Relaxed structures from a DFT study of these cases:
- (cyclopentadienyl)tris(dimethylamido)hafnium adsorbed on a full inhibitor layer of butanoic acid (bound by nPrCOOH + NH2* → C4H7O2* + NH3; 4.3 per nm²) on amorphous Si3N4 with 4.3 NH2 and 4.3 NH per nm²
- the reaction N-H* + HfCp(NMe2)3 → N-Hf(C5H5)(NMe2)2* + HNMe2 (HfCp(NMe2)3 = (cyclopentadienyl)tris(dimethylamido)hafnium) at a full inhibitor layer of butanoic acid (bound by nPrCOOH + NH2* → C4H7O2* + NH3; 4.3 per nm²) on amorphous Si3N4 with 4.3 NH2 and 4.3 NH per nm²
- the reaction [C4H7O2]* + HfCp(NMe2)3 → NMe2* + [C4H7O2]Hf(C5H5)(NMe2)2 (HfCp(NMe2)3 = (cyclopentadienyl)tris(dimethylamido)hafnium) at a full inhibitor layer of butanoic acid (bound by nPrCOOH + NH2* → C4H7O2* + NH3; 4.3 per nm²) on amorphous Si3N4 with 4.3 NH2 and 4.3 NH per nm²
- (cyclopentadienyl)tris(dimethylamido)hafnium adsorbed on a full inhibitor layer of butanoic acid (bound by nPrCOOH + NH2* → C4H7O2* + NH3; 4.3 per nm²), less one molecule per cell, on amorphous Si3N4 with 4.3 NH2 and 4.3 NH per nm²
- the reaction N-H* + HfCp(NMe2)3 → N-Hf(C5H5)(NMe2)2* + HNMe2 (HfCp(NMe2)3 = (cyclopentadienyl)tris(dimethylamido)hafnium) at a full inhibitor layer of butanoic acid (bound by nPrCOOH + NH2* → C4H7O2* + NH3; 4.3 per nm²), less one molecule per cell, on amorphous Si3N4 with 4.3 NH2 and 4.3 NH per nm²
- the reaction [C4H7O2]* + HfCp(NMe2)3 → NMe2* + [C4H7O2]Hf(C5H5)(NMe2)2 (HfCp(NMe2)3 = (cyclopentadienyl)tris(dimethylamido)hafnium) at a full inhibitor layer of butanoic acid (bound by nPrCOOH + NH2* → C4H7O2* + NH3; 4.3 per nm²), less one molecule per cell, on amorphous Si3N4 with 4.3 NH2 and 4.3 NH per nm²

They can include metastable forms and reference structures, such as a clean host or a free molecule. Learned potentials proposed many of the starting structures, and made any amorphous part.

A slab (C25H64HfN44O8Si31), relaxed in r2SCAN+rVV10 with the first 39 atoms held:
173
Lattice="10.7284 0 0 0.5929 10.8538 0 0 0 30" pbc="T T F"
H 2.188 4.547 6
H 5.754 2.33 6.18
H 10.494 4.261 6.169
H 3.997 7.335 6.398
H 6.981 8.052 6.417
H 3.483 2.948 6.589
H 6.258 10.457 6.727
H 5.228 4.859 6.786
Si 1.007 4.577 6.898
H 1.956 8.568 7.009
H 10.335 1.802 7.178
N 3.734 6.919 7.282
Si 5.192 1.868 7.478
N 3.711 2.662 7.536
N 8.811 6.255 7.483
H 2.967 10.382 7.474
N 5.474 0.144 7.553
H 8.732 0.884 7.606
H 11.187 8.916 7.608
N 0.959 6.191 7.706
Si 7.428 7.49 7.714
N 8.138 0.096 7.828
Si 4.791 5.75 7.882
Si 2.231 7.385 7.867
N 10.335 8.554 8.019
N 1.193 3.546 8.275
Si 10.277 6.88 8.401
N 3.258 10.443 8.433
Si 10.619 2.415 8.501
N 6.178 6.616 8.522
Si 6.697 0.455 8.707
N 6.376 2.136 8.839
Si 2.889 3.427 8.774
Si 9.291 9.658 8.783
Si 8.696 4.95 8.914
N 7.897 8.588 8.904
N 9.094 3.269 8.985
N 3.942 4.813 9.137
N 2.371 7.853 9.543
Si 2.251 0.792 9.612
N 0.538 1.159 9.577
Si 3.477 9.253 9.632
N 9.798 5.958 9.793
Si 7.496 3.035 9.855
N 7.273 4.747 9.886
N 3.067 2.263 9.998
N 4.974 8.624 9.998
Si 6.621 8.92 10.018
Si 6.413 6.196 10.219
N 7.091 10.529 10.342
N 9.636 10.576 10.293
Si 3.941 5.067 10.828
N 3.4 10.552 10.798
Si 10.505 0.308 10.909
Si 1.992 7.059 11.093
N 6.973 7.618 11.134
N 2.311 5.327 11.249
N 5.006 6.271 11.231
N 7.736 2.49 11.495
Si 10.053 5.75 11.459
Si 8.427 10.308 11.475
Si 3.652 2.443 11.611
N 4.676 3.762 11.623
Si 4.746 7.931 11.641
N 0.965 9.712 11.583
N 0.407 7.055 11.727
N 10.549 4.136 11.896
N 3.053 8.006 12.119
N 4.725 1.225 12.153
N 9 8.841 12.237
Si 4.341 10.685 12.24
N 10.45 1.382 12.317
Si 6.422 1.688 12.43
Si 1.476 4.27 12.364
Si 10.66 8.574 12.377
Si 9.41 2.831 12.476
N 8.708 6.015 12.499
Si 7.969 7.518 12.501
N 2.225 2.707 12.602
H 4.867 4.097 12.567
N 5.191 9.268 12.674
Si 2.136 9.355 12.815
N 7.231 0.241 12.873
H 6.108 9.43 13.063
Si 1.27 1.388 13.189
H 8.724 5.422 13.329
N 2.913 10.84 13.297
H 7.835 0.244 13.689
O 6.215 2.578 13.843
N 0.852 8.803 13.832
H 7.932 3.427 13.949
O 1.529 5.071 13.86
O 3.762 5.229 13.872
O 7.134 7.768 13.934
N 8.929 3.236 14.05
H 6.52 4.874 14.443
C 2.692 5.497 14.382
H 0.884 8.087 14.545
H 4.699 0.5 14.841
O 0.813 1.756 14.751
H 3.942 2.059 14.875
C 7.839 8.198 15.015
C 6.047 2.07 15.067
O 9.031 8.035 15.095
H 4.432 7.302 15.215
H 3.034 8.341 15.242
H 10.038 5.75 15.322
C 4.714 1.461 15.371
C 6.246 5.058 15.484
H 5.908 6.096 15.535
H 6.325 9.579 15.535
H 5.352 4.442 15.692
C 2.585 6.27 15.66
C 3.499 7.49 15.75
C 0.311 1.058 15.765
O 6.961 2.102 15.878
H 0.854 3.65 15.88
H 1.548 6.519 15.884
H 1.265 9.872 15.898
H 2.714 10.845 15.875
C 6.98 8.867 16.048
O 9.979 1.403 16.268
Hf 8.821 3.408 16.309
C 10.316 5.424 16.315
C 1.717 10.783 16.308
N 7.322 4.81 16.401
H 2.871 5.554 16.443
H 6.301 8.095 16.422
C 0.371 4.265 16.625
C 4.443 1.275 16.859
H 8.071 10.515 16.916
H 3.843 0.375 17.006
H 2.759 2.632 16.98
C 3.755 7.844 17.207
C 7.777 9.496 17.188
H 4.305 3.389 17.341
H 4.282 8.794 17.312
H 8.709 8.939 17.293
H 5.391 1.104 17.37
C 3.725 2.471 17.464
C 10.21 6.186 17.492
H 7.298 6.637 17.454
C 7.128 5.567 17.624
H 9.657 7.108 17.588
H 4.357 7.071 17.692
H 2.814 7.912 17.76
C 1.734 10.717 17.841
C 0.737 4.362 17.993
H 6.103 5.449 18.01
H 0.558 8.916 18.063
H 2.665 10.231 18.139
H 10.341 10.409 18.123
H 6.386 3.156 18.195
H 1.183 0.875 18.251
N 8.459 2.8 18.258
H 7.823 5.25 18.398
C 0.555 9.95 18.42
H 3.551 2.333 18.533
H 1.317 3.639 18.548
C 10.919 5.536 18.516
C 7.036 9.494 18.519
H 6.097 10.049 18.471
H 10.378 2.099 18.744
H 6.801 8.474 18.832
C 7.144 2.753 18.862
H 6.857 1.717 19.112
C 9.401 2.232 19.196
H 7.648 9.951 19.299
H 10.986 5.861 19.545
H 0.595 9.932 19.51
H 9.06 1.253 19.568
H 7.109 3.323 19.804
H 9.53 2.886 20.074

A slab (C27H71HfN45O8Si31), relaxed in r2SCAN+rVV10 with the first 39 atoms held:
183
Lattice="10.7284 0 0 0.5929 10.8538 0 0 0 30" pbc="T T F"
H 2.188 4.547 6
H 5.754 2.33 6.18
H 10.494 4.261 6.169
H 3.997 7.335 6.398
H 6.981 8.052 6.417
H 3.483 2.948 6.589
H 6.258 10.457 6.727
H 5.228 4.859 6.786
Si 1.007 4.577 6.898
H 1.956 8.568 7.009
H 10.335 1.802 7.178
N 3.734 6.919 7.282
Si 5.192 1.868 7.478
N 3.711 2.662 7.536
N 8.811 6.255 7.483
H 2.967 10.382 7.474
N 5.474 0.144 7.553
H 8.732 0.884 7.606
H 11.187 8.916 7.608
N 0.959 6.191 7.706
Si 7.428 7.49 7.714
N 8.138 0.096 7.828
Si 4.791 5.75 7.882
Si 2.231 7.385 7.867
N 10.335 8.554 8.019
N 1.193 3.546 8.275
Si 10.277 6.88 8.401
N 3.258 10.443 8.433
Si 10.619 2.415 8.501
N 6.178 6.616 8.522
Si 6.697 0.455 8.707
N 6.376 2.136 8.839
Si 2.889 3.427 8.774
Si 9.291 9.658 8.783
Si 8.696 4.95 8.914
N 7.897 8.588 8.904
N 9.094 3.269 8.985
N 3.942 4.813 9.137
N 2.371 7.853 9.543
Si 2.249 0.793 9.615
N 0.535 1.156 9.579
Si 3.48 9.256 9.627
N 9.807 5.954 9.794
Si 7.489 3.031 9.855
N 7.273 4.743 9.885
N 3.06 2.266 10.003
N 4.976 8.638 10.024
Si 6.636 8.912 10.033
Si 6.426 6.194 10.215
N 7.1 10.523 10.329
N 9.645 10.554 10.308
Si 3.943 5.083 10.822
N 3.402 10.547 10.802
Si 10.508 0.315 10.924
Si 1.966 7.067 11.096
N 7.029 7.588 11.099
N 5.012 6.284 11.232
N 2.316 5.345 11.262
N 7.719 2.47 11.479
Si 10.044 5.755 11.47
Si 8.427 10.326 11.484
Si 3.667 2.457 11.607
N 4.68 3.782 11.612
Si 4.707 7.931 11.629
N 0.953 9.713 11.6
N 0.386 7.077 11.74
N 10.569 4.146 11.903
N 4.738 1.242 12.14
N 3.032 7.992 12.144
Si 4.378 10.697 12.225
N 10.494 1.395 12.331
N 8.959 8.854 12.329
Si 1.482 4.279 12.365
Si 10.635 8.59 12.412
Si 6.446 1.703 12.458
Si 9.413 2.85 12.5
N 8.722 6.009 12.527
Si 7.95 7.49 12.508
N 2.251 2.729 12.621
H 4.901 4.104 12.552
N 5.262 9.274 12.604
Si 2.134 9.372 12.807
N 7.383 0.357 12.863
Si 1.302 1.399 13.188
H 8.64 5.282 13.257
N 2.943 10.844 13.292
H 5.551 9.155 13.564
H 7.745 10.639 13.66
O 6.061 2.538 13.929
O 1.577 5.126 13.861
O 7.023 7.631 13.926
N 0.856 8.836 13.863
N 8.98 3.345 14.013
O 3.823 5.146 13.958
H 8.059 3.03 14.289
C 2.745 5.542 14.355
H 0.909 8.107 14.559
O 0.924 1.779 14.811
H 9.295 0.961 14.873
C 5.426 1.822 14.862
O 5.548 0.613 14.978
H 3.012 7.491 15.097
C 7.597 7.853 15.123
O 8.779 7.702 15.327
H 3.511 2.407 15.427
H 8.699 10.617 15.431
H 10.226 5.172 15.5
C 2.669 6.527 15.492
H 2.004 10.08 15.631
C 8.916 0.425 15.741
H 4.703 3.661 15.661
H 2.832 0.199 15.76
C 4.533 2.596 15.786
H 1.644 6.638 15.844
H 7.152 3.905 15.887
H 6.39 9.402 15.87
C 1.011 1.236 15.988
H 5.671 7.82 16.034
C 6.613 8.363 16.149
C 1.86 0.029 16.23
H 10.273 10.653 16.194
H 7.71 1.955 16.251
H 4.627 6.159 16.285
H 1.632 3.859 16.382
C 10.552 5.119 16.531
H 7.34 5.489 16.599
C 3.592 6.076 16.622
N 8.407 1.392 16.738
C 7.007 4.46 16.816
H 3.425 5.017 16.804
O 0.393 1.746 16.934
C 0.947 4.405 17.009
H 5.934 4.513 17.028
H 4.609 1.013 17.218
C 4.717 2.101 17.219
H 6.917 0.024 17.314
H 5.743 2.313 17.527
H 9.034 6.31 17.609
C 7.152 8.294 17.571
H 8.154 8.726 17.579
H 1.024 8.949 17.602
C 9.912 5.691 17.653
C 2.578 10.467 17.689
C 7.692 0.632 17.778
Hf 9.66 3.144 17.784
H 7.279 7.244 17.84
H 3.544 7.904 17.768
H 3.44 9.8 17.754
H 2.731 2.567 17.93
N 7.722 3.879 17.932
C 3.363 6.84 17.909
C 3.769 2.71 18.231
C 1.344 9.771 18.249
H 2.236 0.478 18.305
H 3.935 3.783 18.35
H 2.334 6.719 18.253
H 5.969 9.965 18.328
H 11.242 10.473 18.346
H 8.997 10.84 18.292
C 0.979 4.507 18.416
H 7.24 1.309 18.494
C 6.264 8.954 18.617
H 4.028 6.486 18.703
C 10.606 5.301 18.816
H 5.351 8.384 18.78
H 7.425 5.683 19.026
H 1.712 4.081 19.08
C 7.361 4.59 19.145
H 3.899 2.247 19.212
H 1.545 9.354 19.237
H 6.325 4.361 19.442
H 1.164 1.914 19.461
N 9.809 2.203 19.597
H 6.784 9.024 19.576
H 10.345 5.553 19.834
H 8.008 4.326 19.983
C 0.364 1.881 20.196
H 7.782 2.223 20.195
H 0.349 0.867 20.62
C 8.768 1.974 20.58
H 8.751 0.918 20.888
H 0.62 2.574 21.014
H 8.932 2.572 21.491

A slab (C16H48N42O8Si31), relaxed in r2SCAN+rVV10 with the first 39 atoms held:
145
Lattice="10.7284 0 0 0.5929 10.8538 0 0 0 27.5" pbc="T T F"
H 2.188 4.547 6
H 5.754 2.33 6.18
H 10.494 4.261 6.169
H 3.997 7.335 6.398
H 6.981 8.052 6.417
H 3.483 2.948 6.589
H 6.258 10.457 6.727
H 5.228 4.859 6.786
Si 1.007 4.577 6.898
H 1.956 8.568 7.009
H 10.335 1.802 7.178
N 3.734 6.919 7.282
Si 5.192 1.868 7.478
N 3.711 2.662 7.536
N 8.811 6.255 7.483
H 2.967 10.382 7.474
N 5.474 0.144 7.553
H 8.732 0.884 7.605
H 11.187 8.916 7.608
N 0.959 6.191 7.706
Si 7.428 7.49 7.714
N 8.138 0.096 7.828
Si 4.791 5.75 7.882
Si 2.231 7.385 7.867
N 10.335 8.554 8.019
N 1.193 3.546 8.275
Si 10.277 6.88 8.401
N 3.258 10.443 8.433
Si 10.619 2.415 8.501
N 6.178 6.616 8.522
Si 6.697 0.455 8.707
N 6.376 2.136 8.839
Si 2.889 3.427 8.774
Si 9.291 9.658 8.783
Si 8.696 4.95 8.914
N 7.897 8.588 8.904
N 9.094 3.269 8.985
N 3.942 4.813 9.137
N 2.371 7.853 9.543
Si 2.259 0.796 9.616
N 0.541 1.15 9.575
Si 3.477 9.263 9.64
Si 7.491 3.03 9.844
N 9.802 5.956 9.782
N 7.274 4.741 9.894
N 3.093 2.258 9.978
N 4.976 8.65 10.037
Si 6.636 8.92 10.035
Si 6.416 6.198 10.213
N 7.111 10.528 10.339
N 9.649 10.531 10.312
Si 3.934 5.088 10.828
N 3.401 10.561 10.817
Si 10.522 0.278 10.91
Si 1.97 7.066 11.101
N 7.029 7.587 11.085
N 5.004 6.291 11.235
N 2.304 5.337 11.271
Si 10.039 5.746 11.445
N 7.753 2.46 11.477
Si 8.434 10.325 11.506
Si 3.677 2.449 11.588
N 4.666 3.795 11.633
Si 4.705 7.942 11.645
N 0.953 9.691 11.625
N 11.113 7.053 11.727
N 10.519 4.101 11.802
N 4.747 1.247 12.142
N 3.032 7.995 12.145
N 10.474 1.366 12.296
Si 9.408 2.781 12.312
Si 1.443 4.22 12.302
N 8.964 8.84 12.339
Si 4.364 10.709 12.267
Si 10.64 8.558 12.418
Si 6.441 1.691 12.503
N 2.229 2.693 12.523
N 8.742 6.028 12.517
Si 7.932 7.498 12.498
H 4.895 4.102 12.577
N 5.265 9.281 12.626
Si 2.131 9.359 12.845
N 7.394 0.351 12.9
Si 1.286 1.412 13.207
H 8.523 5.279 13.172
N 2.916 10.839 13.328
H 5.532 9.198 13.598
H 7.82 10.614 13.712
O 1.299 4.924 13.839
O 6.205 2.659 13.878
N 8.978 3.324 13.878
O 7.023 7.437 13.906
N 0.865 8.756 13.868
O 3.499 5.161 14.221
H 8.263 2.877 14.43
H 9.737 3.66 14.457
H 0.985 8.021 14.549
C 2.348 5.305 14.576
O 0.958 2.011 14.712
H 9.664 0.331 14.92
O 5.228 0.936 14.948
C 5.52 2.108 14.92
C 7.235 8.062 15.085
O 7.651 9.193 15.164
H 9.453 6.462 15.325
H 7.282 5.269 15.397
H 5.087 4.08 15.587
H 3.187 7.652 15.591
C 10.242 0.45 15.846
C 0.186 1.787 15.798
H 0.939 6.36 15.761
H 0.895 10.548 15.767
C 1.935 5.929 15.878
C 5.219 3.085 16.016
H 7.495 0.807 16.174
H 3.115 2.734 16.232
H 5.78 7.024 16.189
C 7.595 5.859 16.263
C 9.108 6.017 16.264
C 6.858 7.201 16.255
H 9.61 5.054 16.376
C 2.932 6.954 16.398
O 10.836 2.648 16.64
H 6.122 3.125 16.641
H 1.8 5.106 16.594
H 3.862 6.444 16.657
C 4.015 2.667 16.851
C 8.104 1.084 17.037
H 8.353 2.146 16.982
C 9.369 0.239 17.073
H 4.123 1.616 17.123
H 9.439 6.661 17.083
H 9.686 10.035 17.114
H 7.277 5.307 17.151
H 7.063 7.773 17.161
H 1.471 8.25 17.338
C 2.389 7.715 17.598
H 7.493 0.929 17.929
H 3.798 4.582 17.86
H 9.952 0.463 17.971
H 3.109 8.45 17.962
C 3.858 3.518 18.103
H 2.154 7.035 18.421
H 2.952 3.25 18.648
H 4.709 3.385 18.777

A slab (C16H48N42O8Si31), relaxed in r2SCAN+rVV10 with the first 39 atoms held:
145
Lattice="10.7284 0 0 0.5929 10.8538 0 0 0 27.5" pbc="T T F"
H 2.188 4.547 6
H 5.754 2.33 6.18
H 10.494 4.261 6.169
H 3.997 7.335 6.398
H 6.981 8.052 6.417
H 3.483 2.948 6.589
H 6.258 10.457 6.727
H 5.228 4.859 6.786
Si 1.007 4.577 6.898
H 1.956 8.568 7.009
H 10.335 1.802 7.178
N 3.734 6.919 7.282
Si 5.192 1.868 7.478
N 3.711 2.662 7.536
N 8.811 6.255 7.483
H 2.967 10.382 7.474
N 5.474 0.144 7.553
H 8.732 0.884 7.605
H 11.187 8.916 7.608
N 0.959 6.191 7.706
Si 7.428 7.49 7.714
N 8.138 0.096 7.828
Si 4.791 5.75 7.882
Si 2.231 7.385 7.867
N 10.335 8.554 8.019
N 1.193 3.546 8.275
Si 10.277 6.88 8.401
N 3.258 10.443 8.433
Si 10.619 2.415 8.501
N 6.178 6.616 8.522
Si 6.697 0.455 8.707
N 6.376 2.136 8.839
Si 2.889 3.427 8.774
Si 9.291 9.658 8.783
Si 8.696 4.95 8.914
N 7.897 8.588 8.904
N 9.094 3.269 8.985
N 3.942 4.813 9.137
N 2.371 7.853 9.543
Si 2.258 0.794 9.618
N 0.538 1.147 9.575
Si 3.479 9.262 9.64
Si 7.493 3.031 9.84
N 9.804 5.954 9.779
N 7.274 4.742 9.893
N 3.088 2.259 9.983
N 4.976 8.644 10.031
Si 6.634 8.922 10.033
Si 6.417 6.198 10.213
N 7.107 10.53 10.339
N 9.645 10.524 10.317
Si 3.936 5.087 10.828
N 3.401 10.559 10.818
Si 10.518 0.276 10.911
Si 1.972 7.068 11.099
N 7.026 7.591 11.089
N 5.008 6.289 11.237
N 2.308 5.339 11.274
Si 10.042 5.746 11.439
N 7.76 2.458 11.468
Si 8.426 10.326 11.513
Si 3.669 2.45 11.597
N 4.664 3.792 11.633
Si 4.71 7.942 11.645
N 0.949 9.693 11.632
N 11.11 7.057 11.718
N 10.525 4.103 11.8
N 3.035 7.995 12.144
N 4.739 1.251 12.159
N 10.469 1.367 12.294
Si 9.409 2.784 12.306
Si 1.445 4.225 12.306
Si 4.359 10.708 12.273
Si 10.637 8.556 12.419
N 8.957 8.843 12.36
Si 6.434 1.705 12.491
N 2.222 2.696 12.533
N 8.738 6.021 12.502
Si 7.932 7.491 12.5
H 4.894 4.099 12.577
N 5.261 9.284 12.625
Si 2.13 9.355 12.847
N 7.376 0.359 12.901
Si 1.279 1.412 13.211
H 8.528 5.269 13.157
N 2.909 10.839 13.33
H 5.632 9.225 13.564
H 7.764 10.621 13.705
O 6.25 2.715 13.833
O 1.307 4.954 13.836
N 8.994 3.335 13.877
O 7.048 7.417 13.924
N 0.869 8.734 13.868
O 3.509 5.055 14.265
H 8.281 2.886 14.428
H 9.77 3.636 14.454
H 0.997 7.976 14.523
C 2.362 5.292 14.584
O 0.927 2.004 14.717
H 9.606 0.309 14.911
O 5.25 1.086 15.027
C 5.672 2.214 14.959
C 7.26 8.073 15.086
O 7.405 9.272 15.135
H 8.612 5.689 15.357
H 0.898 10.508 15.633
H 5.199 4.117 15.73
C 10.239 0.386 15.806
C 0.144 1.741 15.787
C 1.984 5.985 15.865
H 0.909 6.173 15.882
H 2.514 6.944 15.886
C 5.689 3.203 16.085
H 9.469 7.036 16.089
H 6.741 3.474 16.248
C 8.629 6.345 16.231
H 6.471 6.476 16.251
C 7.325 7.159 16.271
H 7.49 0.631 16.36
O 10.748 2.589 16.637
H 3.457 4.933 17.003
C 9.453 0.072 17.069
H 1.853 4.209 17.064
C 2.392 5.16 17.086
H 9.809 9.858 17.058
C 8.159 0.866 17.19
H 8.363 1.938 17.204
H 3.977 2.595 17.218
H 7.277 7.769 17.174
C 5.059 2.662 17.359
H 9.726 4.898 17.416
H 5.404 1.639 17.514
C 8.836 5.525 17.495
H 7.984 4.866 17.674
H 10.09 0.253 17.94
H 7.631 0.616 18.113
H 5.128 4.563 18.427
C 2.112 5.898 18.386
H 8.942 6.17 18.371
H 2.678 6.831 18.444
H 1.052 6.146 18.477
C 5.391 3.512 18.578
H 6.459 3.468 18.801
H 2.383 5.286 19.248
H 4.854 3.162 19.461

A slab (C27H71HfN45O8Si31), relaxed in r2SCAN+rVV10 with the first 39 atoms held:
183
Lattice="10.7284 0 0 0.5929 10.8538 0 0 0 30" pbc="T T F"
H 2.188 4.547 6
H 5.754 2.33 6.18
H 10.494 4.261 6.169
H 3.997 7.335 6.398
H 6.981 8.052 6.418
H 3.483 2.948 6.589
H 6.258 10.457 6.727
H 5.228 4.859 6.786
Si 1.007 4.577 6.898
H 1.956 8.568 7.009
H 10.335 1.802 7.178
N 3.734 6.919 7.282
Si 5.192 1.868 7.478
N 3.711 2.662 7.536
N 8.811 6.255 7.483
H 2.967 10.382 7.474
N 5.474 0.144 7.553
H 8.732 0.884 7.606
H 11.187 8.916 7.608
N 0.959 6.191 7.706
Si 7.428 7.49 7.714
N 8.138 0.096 7.828
Si 4.791 5.75 7.882
Si 2.231 7.385 7.867
N 10.335 8.554 8.019
N 1.193 3.546 8.275
Si 10.277 6.88 8.401
N 3.258 10.443 8.433
Si 10.619 2.415 8.501
N 6.178 6.616 8.522
Si 6.697 0.455 8.707
N 6.376 2.136 8.839
Si 2.889 3.427 8.774
Si 9.291 9.658 8.783
Si 8.696 4.95 8.914
N 7.897 8.588 8.904
N 9.094 3.269 8.985
N 3.942 4.813 9.137
N 2.371 7.853 9.543
Si 2.255 0.794 9.617
N 0.534 1.141 9.566
Si 3.483 9.261 9.635
Si 7.494 3.03 9.839
N 9.808 5.951 9.783
N 7.273 4.74 9.89
N 3.072 2.265 9.997
N 4.976 8.637 10.03
Si 6.635 8.916 10.034
Si 6.417 6.195 10.209
N 7.101 10.528 10.342
N 9.637 10.519 10.324
Si 3.934 5.092 10.827
N 3.409 10.558 10.808
Si 10.513 0.279 10.908
Si 1.967 7.077 11.101
N 7.048 7.578 11.069
N 5.009 6.292 11.237
N 2.306 5.347 11.276
Si 10.049 5.749 11.447
N 7.762 2.46 11.467
Si 8.416 10.329 11.521
Si 3.663 2.456 11.611
N 4.663 3.795 11.625
Si 4.699 7.941 11.645
N 0.949 9.693 11.621
N 11.107 7.07 11.727
N 10.537 4.113 11.829
N 4.738 1.256 12.173
N 3.029 7.998 12.152
N 10.474 1.373 12.279
Si 9.412 2.783 12.318
Si 1.455 4.24 12.328
Si 4.366 10.704 12.259
Si 10.627 8.573 12.423
N 8.939 8.846 12.383
Si 6.433 1.718 12.489
N 8.751 6.018 12.516
Si 7.929 7.477 12.49
N 2.233 2.714 12.577
H 4.917 4.107 12.559
N 5.278 9.281 12.605
Si 2.128 9.37 12.845
N 7.367 0.369 12.91
Si 1.27 1.415 13.228
H 8.568 5.279 13.196
N 2.934 10.833 13.312
H 5.643 9.244 13.549
H 7.744 10.637 13.713
O 6.248 2.768 13.798
N 8.999 3.311 13.9
O 1.375 5.016 13.854
O 6.976 7.312 13.863
N 0.847 8.791 13.872
O 3.592 5.222 14.164
H 8.289 2.82 14.422
H 9.833 3.38 14.479
C 2.449 5.457 14.508
H 0.95 8.071 14.57
N 0.837 1.834 14.841
H 9.769 0.729 14.879
C 5.7 2.34 14.962
C 6.918 7.943 15.039
O 5.325 1.203 15.127
H 2.629 2.863 15.242
O 7.053 9.143 15.151
C 10.634 0.934 15.513
H 5.113 4.267 15.539
H 8.247 5.608 15.623
H 2.59 7.25 15.604
C 1.961 2.14 15.715
C 2.129 6.265 15.74
H 1.049 6.391 15.834
H 0.973 10.826 15.755
H 5.894 6.298 15.881
H 2.562 1.25 15.956
C 5.668 3.435 15.983
H 6.703 3.772 16.09
H 9.438 7.773 16.057
C 6.683 6.994 16.175
H 10.287 1.407 16.437
C 7.971 6.217 16.49
H 1.583 2.565 16.653
H 3.776 5.463 16.837
H 6.607 0.276 16.852
C 9.129 7.125 16.884
C 2.709 5.626 16.999
H 6.356 7.566 17.045
H 8.675 10.224 16.978
H 2.26 4.638 17.132
O 8.159 2.257 17.239
H 9.995 6.534 17.189
H 4.012 2.973 17.269
C 5.103 3.005 17.327
H 7.756 5.516 17.3
H 5.422 1.982 17.524
H 11.055 9.632 17.531
C 7.396 0.005 17.553
H 8.854 7.772 17.722
H 2.085 0.004 17.909
C 8.175 1.244 17.91
H 2.95 7.455 18.146
C 2.488 6.469 18.244
H 5.292 4.951 18.301
H 1.424 6.631 18.433
H 6.952 9.177 18.362
C 5.553 3.903 18.472
C 0.878 9.676 18.459
H 6.638 3.843 18.588
C 7.436 10.08 18.741
C 2.119 10.317 18.659
H 2.538 3.357 18.903
H 4.969 0.284 18.968
O 8.92 1.14 19
H 2.911 5.983 19.126
H 0.284 4.17 19.153
H 5.097 3.6 19.417
H 8.261 9.746 19.378
H 2.994 1.768 19.529
C 5.845 0.026 19.569
C 2.407 2.661 19.742
C 11.2 9.113 19.696
H 6.288 0.958 19.932
N 1.016 2.342 19.943
H 10.292 8.552 19.867
C 2.481 10.152 20.021
Hf 10.546 0.726 20.061
C 0.222 3.561 20.066
H 9.892 3.334 20.236
H 6.096 10.311 20.437
H 3.374 10.533 20.493
H 2.837 3.149 20.631
C 1.469 9.396 20.659
H 0.566 4.176 20.91
H 9.005 10.264 21.547
H 1.448 9.109 21.699
N 9.843 0.901 21.96
C 8.792 0.001 22.387
H 0.414 2.355 22.716
H 7.935 0.552 22.801
C 10.347 1.692 23.058
H 9.73 10.15 23.161
H 9.553 2.31 23.504
H 10.754 1.061 23.864
